Relaxed structures: amorphous Sn76In12Ga6Zn6 oxide

A learned potential made each cell by melting and quenching, and DFT then relaxed it at 0 K.

A cell of the glass, with its volume free (Ga2In4O63Sn26Zn2), relaxed in r2SCAN+rVV10:
97
Lattice="10.6566 0 0 0 10.6566 0 0 0 10.6566" pbc="T T T"
Sn 5.901 2.782 0.168
Sn 8.739 0.439 0.294
O 5.047 0.959 0.366
O 1.441 3.895 0.442
O 8.92 6.526 0.396
O 6.955 9.813 0.421
O 10.485 1.496 0.521
O 9.314 9.187 0.495
Ga 7.833 8.011 0.649
In 3.206 0.043 0.894
O 4.239 3.856 0.91
Sn 4.505 7.469 1.001
Sn 8.299 4.788 1.12
Sn 1.014 5.604 1.523
Sn 1.02 2.518 1.932
O 6.922 3.378 1.866
O 10.085 4.164 1.945
O 2.888 6.499 1.884
O 0.253 7.475 1.867
O 8.166 0.705 2.207
O 5.385 6.204 2.437
O 2.621 1.204 2.539
O 7.46 8.198 2.506
O 4.714 9.051 2.475
Sn 6.548 10.075 2.501
Sn 3.793 4.85 2.693
O 1.866 4.193 2.902
O 5.554 1.103 2.951
O 8.241 5.436 3.035
O 10.261 9.83 3.394
O 0.161 1.954 3.734
O 4.414 3.283 3.723
Sn 9.98 7.944 3.7
Sn 6.468 2.908 3.831
Sn 6.883 6.645 3.86
Sn 9.152 0.703 4.001
O 0.358 6.145 4.047
Sn 3.967 1.3 4.191
Zn 4.287 8.426 4.253
O 8.34 2.584 4.374
In 9.653 4.346 4.363
O 7.405 10.276 4.468
O 6.212 4.846 4.689
O 3.426 5.736 4.683
O 8.482 7.362 4.838
O 5.865 7.778 5.169
O 2.635 8.465 5.174
O 2.484 0.708 5.39
O 5.592 1.84 5.387
Sn 1.741 6.725 5.364
O 4.652 10.089 5.464
O 0.555 3.695 5.764
O 0.066 8.152 5.796
Sn 0.911 1.764 5.878
O 9.887 0.618 5.956
Sn 4.679 4.713 6
O 8.894 5.025 6.197
Sn 6.535 9.534 6.184
O 3.557 3.144 6.445
Sn 3.085 9.72 6.827
In 9.176 6.928 6.981
O 8.266 9 7.033
O 1.206 5.989 7.085
O 6.209 3.745 7.197
Sn 10.16 9.614 7.202
Sn 5.001 2.048 7.378
O 4.286 6.099 7.36
O 1.288 10.45 7.527
O 6.551 0.573 7.593
Sn 0.348 4.142 7.779
O 1.04 2.228 7.897
O 9.172 2.91 7.881
O 7.26 6.336 7.879
O 5.593 8.783 7.931
Sn 7.926 4.436 8.045
O 3.934 0.431 8.065
Zn 8.213 1.349 8.089
O 2.717 8.238 8.058
O 10.276 8.11 8.538
Sn 2.521 6.388 8.641
O 2.225 4.409 8.717
O 9.711 5.341 8.675
Sn 5.599 6.938 8.678
O 9.651 0.214 8.926
O 4.696 2.955 9.192
Sn 0.919 0.84 9.388
In 5.511 10.273 9.469
O 4.099 6.337 9.932
O 7.486 1.657 10.008
Ga 3.037 3.427 10.098
O 7.218 4.314 10.092
O 1.302 6.58 10.289
O 2.42 1.652 10.386
Sn 0.204 8.199 10.476
O 1.362 9.85 10.524
O 6.273 7.324 10.569
O 4.036 9.075 10.561

A cell of the glass, with its volume free (Ga2In4O63Sn26Zn2), relaxed in r2SCAN+rVV10:
97
Lattice="10.8082 0 0 0 10.8082 0 0 0 10.8082" pbc="T T T"
Sn 6.008 2.625 0.103
Sn 8.659 8.248 0.08
O 6.832 4.532 0.348
O 7.878 1.87 0.492
Sn 0.062 4.056 0.62
O 7.621 9.867 0.852
O 7.361 7.042 0.982
O 1.84 7.97 1.332
Sn 3.788 8.23 1.31
O 5.166 9.693 1.345
O 4.586 6.426 1.366
O 10.106 0.411 1.471
In 1.322 0.946 1.48
O 10.143 8.543 1.539
O 9.218 3.971 1.758
O 1.214 2.985 1.877
Sn 7.949 5.439 1.924
O 6.013 2.21 2.121
O 0.662 5.506 2.113
O 3.3 0.831 2.153
In 8.249 2.232 2.591
O 3.57 3.963 2.772
Sn 6.451 10.052 2.816
Ga 4.642 5.44 2.884
Sn 0.172 7.336 2.873
O 6.446 4.937 3.095
O 1.145 10.309 3.248
O 8.024 0.272 3.344
O 9.042 6.502 3.326
O 3.657 8.57 3.269
Sn 4.438 2.179 3.351
Sn 1.527 4.203 3.451
O 10.227 1.853 3.595
Sn 10.002 10.671 3.655
O 6.762 8.418 3.814
Sn 3.051 10.492 3.899
O 5.113 0.234 3.972
O 1.487 6.903 4.289
O 9.985 8.737 4.289
O 2.845 1.652 4.546
O 8.082 3.299 4.474
O 4.736 6.164 4.569
O 10.731 4.328 4.701
Sn 8.306 7.78 4.824
Sn 3.306 7.478 5.032
O 5.246 3.04 5.077
Sn 6.611 4.614 5.072
O 2.449 4.548 5.172
Sn 9.843 2.666 5.401
O 3.278 9.442 5.59
O 9.364 0.565 5.678
O 7.394 6.357 5.873
Zn 0.911 5.627 5.997
In 2.688 2.806 6.285
O 0.748 2.061 6.511
O 6.485 0.566 6.717
O 8.113 8.779 6.7
Zn 4.769 10.116 6.719
O 2.68 6.849 6.79
O 6.848 3.917 6.874
O 10.348 6.39 7.124
Sn 5.611 2.352 7.174
O 3.973 1.131 7.3
O 9.394 3.335 7.307
O 5.279 8.15 7.298
Sn 8.329 10.758 7.283
O 4.106 3.693 7.583
Ga 6.991 7.48 7.579
O 1.353 4.347 7.946
O 3.326 9.672 8.234
Sn 0.189 2.564 8.389
Sn 3.538 7.693 8.377
O 9.755 0.916 8.456
Sn 8.027 4.21 8.502
O 7.16 5.959 8.681
Sn 0.317 5.998 8.859
O 6.698 2.738 8.986
O 2.141 2.187 9.102
Sn 3.183 0.525 9.204
O 4.081 5.927 9.238
O 1.642 7.609 9.2
O 7.558 10.803 9.185
Sn 3.074 4.154 9.266
O 7.121 8.246 9.471
O 9.726 4.518 9.609
O 9.9 9.575 9.91
O 4.996 0.732 10.092
O 4.549 8.315 10.192
Sn 6.084 9.837 10.252
O 10.683 2.241 10.426
O 1.493 4.98 10.362
In 5.83 6.241 10.368
O 10.183 7.009 10.356
Sn 9.184 0.638 10.452
Sn 0.762 8.708 10.641
O 1.892 10.462 10.617
O 4.2 3.366 10.682

A cell of the glass, with its volume free (Ga2In4O63Sn26Zn2), relaxed in r2SCAN+rVV10:
97
Lattice="10.6504 0 0 0 10.6504 0 0 0 10.6504" pbc="T T T"
O 10.598 8.064 0.019
O 5.07 7.245 0.199
O 9.331 10.459 0.264
Ga 1.63 2.087 0.433
Sn 2.981 7.768 0.575
Sn 5.902 9.102 0.712
O 1.769 4 0.795
O 4.869 4.142 0.751
O 6.05 1.49 0.884
O 3.291 1.524 1.005
Sn 6.13 5.713 1.013
O 7.602 4.148 1.072
Ga 10.635 9.577 1.194
O 7.978 6.714 1.373
O 4.108 9.184 1.617
Sn 7.861 2.109 1.712
O 0.859 0.797 1.837
O 3.129 6.283 1.868
O 1.611 8.717 1.875
Sn 4.646 2.513 2.059
O 7.037 9.547 2.159
O 9.519 3.28 2.434
Sn 8.871 5.226 2.538
In 1.714 4.934 2.613
O 10.621 6.164 2.634
In 2.734 10.446 2.65
O 8.908 0.834 2.831
O 5.791 6.026 2.938
O 10.003 9.036 2.909
O 6.457 2.641 3.094
Sn 10.592 1.837 3.45
O 1.528 3.087 3.464
Zn 4.024 6.767 3.453
O 4.014 1.134 3.551
O 4.155 3.734 3.688
Sn 0.785 7.815 3.691
Sn 8.235 9.692 3.688
O 7.884 4.841 4.265
O 2.129 6.241 4.262
O 2.327 8.991 4.416
O 1.472 0.802 4.507
O 8.161 7.815 4.518
O 7.07 0.215 4.78
Sn 2.913 2.359 4.769
In 6.559 6.586 4.824
O 4.836 7.813 4.823
Sn 5.919 3.369 4.875
O 10.51 4.603 5.186
O 9.869 1.832 5.406
O 9.662 9.842 5.54
O 0.119 7.324 5.566
O 5.596 5.047 5.931
O 4.566 2.371 6.045
O 7.458 2.758 6.049
Sn 3.432 8.471 6.049
O 2.444 3.932 6.077
Sn 1.333 5.626 6.073
Sn 8.898 4.183 6.157
Sn 0.551 0.376 6.272
Sn 8.091 0.709 6.365
Sn 9.034 7.918 6.397
O 7.956 5.997 6.763
O 7.578 9.184 6.859
O 2.206 1.407 7.024
O 2.551 7 6.994
O 4.298 9.832 7.246
O 1.56 9.542 7.267
Sn 3.439 3.131 7.633
O 5.447 7.428 7.632
O 9.704 0.64 7.704
Sn 5.996 5.548 7.889
O 0.545 5.639 7.926
O 6.845 0.604 7.982
O 9.346 3.618 8.046
Sn 6.13 9.221 8.174
O 9.671 7.866 8.284
O 4.23 4.813 8.432
Sn 2.87 0.01 8.544
In 1.152 7.706 8.589
O 4.143 1.648 8.838
O 6.494 3.49 8.758
O 2.167 3.365 9.132
Sn 6.04 1.608 9.49
Sn 9.938 1.071 9.591
O 7.159 5.84 9.599
O 2.691 8.888 9.579
O 1.333 0.677 9.737
Sn 8.248 4.022 9.661
Sn 0.73 4.625 9.65
O 5.282 10.206 9.785
O 7.294 8.628 9.878
O 2.098 6.288 10.027
Sn 8.832 7.344 10.128
O 8.112 2.007 10.212
Zn 3.427 4.731 10.273
O 9.653 5.393 10.324
O 10.522 2.802 10.368

A cell of the glass, with its volume free (Ga2In4O64Sn26Zn3), relaxed in r2SCAN+rVV10:
99
Lattice="10.706 0 0 0 10.706 0 0 0 10.706" pbc="T T T"
O 3.955 3.953 0.332
O 5.113 6.811 0.404
O 10.633 0.565 0.49
O 7.636 5.495 0.613
O 2.098 5.904 0.695
Sn 5.869 10.242 0.85
Ga 1.583 1.351 0.931
O 6.711 2.863 0.916
O 2.269 8.777 0.892
O 7.657 7.868 1.193
O 9.359 3.231 1.429
Sn 0.773 7.583 1.41
Sn 8.744 1.293 1.461
O 1.455 3.067 1.575
Zn 3.798 7.729 1.563
O 7.729 10.303 1.63
O 4.92 1.122 1.766
Sn 2.906 4.534 2.004
Sn 6.362 6.304 1.954
O 10.051 6.355 2.01
O 4.911 9.175 2.218
O 10.402 9.122 2.446
O 2.154 0.531 2.49
Sn 5.766 2.741 2.745
O 4.281 6.056 2.662
O 10.113 1.187 2.96
Sn 10.683 3.142 2.982
Sn 8.391 8.644 2.956
O 7.454 1.758 3.182
O 3.983 3.521 3.346
O 6.537 4.596 3.406
O 1.441 7.288 3.525
In 4.031 10.608 3.47
O 1.395 4.617 3.561
O 6.8 7.469 3.608
Sn 0.708 10.462 3.62
Sn 10.443 6.095 3.922
O 9.478 4.355 4.036
O 8.532 10.057 4.379
O 9.339 7.603 4.545
O 5.213 1.658 4.579
O 2.427 9.829 4.613
In 4.891 5.315 4.652
O 5.703 9.929 4.687
O 0.696 2.3 4.76
Sn 7.122 0.67 4.912
O 4.143 7.622 4.911
Zn 7.859 3.964 5.031
Sn 2.301 7.198 5.332
O 8.396 2.115 5.622
Sn 1.668 3.89 5.591
O 0.127 10.525 5.621
O 3.075 5.306 5.721
Sn 5.889 8.231 5.685
O 0.556 5.835 5.778
O 6.029 6.318 6.149
O 5.792 3.82 6.164
In 9.516 8.894 6.183
Sn 10.149 1.642 6.406
O 2.778 2.385 6.384
Zn 2.037 10.204 6.48
Sn 4.782 2.142 6.558
O 7.527 8.948 6.605
O 8.28 4.915 6.727
O 1.372 8.32 6.672
O 6.276 0.821 6.881
O 0.098 3.554 6.893
Sn 10.064 5.294 7.534
O 8.95 0.183 7.558
Sn 6.482 5.098 7.681
O 9.759 7.356 7.741
O 5.308 8.799 7.7
O 3.078 0.106 7.908
O 0.524 1.256 8.075
Sn 6.949 10.114 8.203
Ga 2.374 1.861 8.431
O 4.226 2.563 8.428
O 1.267 5.761 8.398
O 4.426 5.596 8.551
Sn 0.881 7.696 8.601
O 6.917 6.795 8.861
O 2.885 7.861 9.046
O 6.78 3.686 9.052
O 0.821 9.617 9.122
Sn 4.958 7.456 9.207
Sn 9.931 0.211 9.342
O 1.698 3.323 9.302
O 9.283 5.175 9.408
O 8.343 9.289 9.53
Sn 2.768 4.902 9.594
Sn 2.821 9.79 9.719
O 6.228 0.538 9.81
O 8.658 1.735 10.094
In 5.293 2.484 10.142
Sn 8.48 7.122 10.147
O 4.708 9.251 10.226
O 2.78 0.983 10.318
O 10.462 7.543 10.361
Sn 8.244 3.779 10.481

A cell of the glass, with its volume free (Ga2In4O63Sn26Zn2), relaxed in r2SCAN+rVV10:
97
Lattice="10.842 0 0 0 10.842 0 0 0 10.842" pbc="T T T"
Sn 3.48 6.368 0.02
Sn 9.056 0.875 0.1
O 5.241 2.785 0.151
O 7.951 5.224 0.255
O 2.505 8.15 0.33
Sn 4.219 0.908 0.35
O 8.714 2.833 0.543
O 0.544 3.515 0.464
O 6.984 8.196 0.518
O 10.085 8.57 0.571
Sn 0.604 7.074 0.751
O 5.137 5.646 0.925
O 2.081 5.781 1.306
O 7.279 0.382 1.368
O 4.681 9.814 1.434
O 2.57 0.382 1.459
O 10.084 0.539 1.842
O 10.448 5.707 1.833
Sn 8.834 4.442 1.856
Sn 5.01 3.894 1.977
Sn 6.528 9.328 2.024
O 3.096 3.315 2.099
Sn 1.152 4.098 2.225
Sn 2.914 9.221 2.174
O 4.873 1.622 2.407
Sn 10.17 9.49 2.436
O 6.955 3.374 2.504
O 0.992 8.382 2.509
O 8.375 8.857 2.779
O 10.029 3.444 3.045
Sn 6.762 1.404 3.131
O 3.259 7.548 3.247
Sn 3.03 1.445 3.281
O 1.241 2.181 3.337
O 8.011 5.609 3.25
O 6.153 7.734 3.312
Sn 10.303 1.568 3.773
O 5.048 4.928 3.775
O 6.165 10.438 3.823
O 1.57 4.934 3.991
O 2.847 10.365 3.958
O 8.417 1.223 4.127
Sn 8.018 7.376 4.119
In 1.397 6.974 4.347
O 10.558 10.355 4.252
Sn 4.743 6.849 4.451
O 10.05 7.505 4.479
In 7.022 4.415 4.663
O 6.19 2.547 4.91
O 3.393 2.508 4.989
O 4.586 8.561 5.526
O 7.98 8.873 5.512
O 3.253 6.198 5.623
O 6.728 6.382 5.588
Sn 2.653 4.31 5.668
O 10.234 2.19 5.78
O 1.291 8.472 5.835
Sn 6.177 9.786 5.801
Sn 10.105 9.044 5.863
O 8.708 4.608 5.979
Sn 2.886 9.737 6.026
Zn 8.591 1.21 6.091
O 4.477 0.141 6.208
Sn 4.952 2.039 6.382
O 6.903 0.678 6.616
O 1.029 4.896 6.638
O 1.779 0.383 6.724
Sn 10.321 3.78 6.988
O 9.639 10.649 6.999
O 3.99 3.719 7.119
In 8.208 6.215 7.264
O 9.7 7.72 7.349
O 6.193 9.222 7.796
O 3.116 8.833 7.917
Sn 0.367 0.481 8.064
O 0.576 2.549 8.226
O 5.565 2.102 8.301
O 9.201 4.544 8.504
Zn 1.565 7.95 8.514
In 6.815 0.238 8.698
Ga 4.689 8.965 8.827
O 0.375 9.442 8.759
O 7.928 7.159 9.086
O 8.184 1.767 9.169
Sn 4.431 3.525 9.172
O 6.24 4.74 9.162
Sn 9.55 8.427 9.351
O 3.12 4.926 9.586
O 0.315 6.939 9.605
Sn 7.888 3.668 9.714
O 4.84 7.325 9.688
O 3.005 2.005 9.848
O 8.477 10.128 9.771
O 5.008 10.597 9.76
Ga 1.198 2.476 10.046
O 0.08 0.914 10.074
Sn 6.583 6.545 10.448
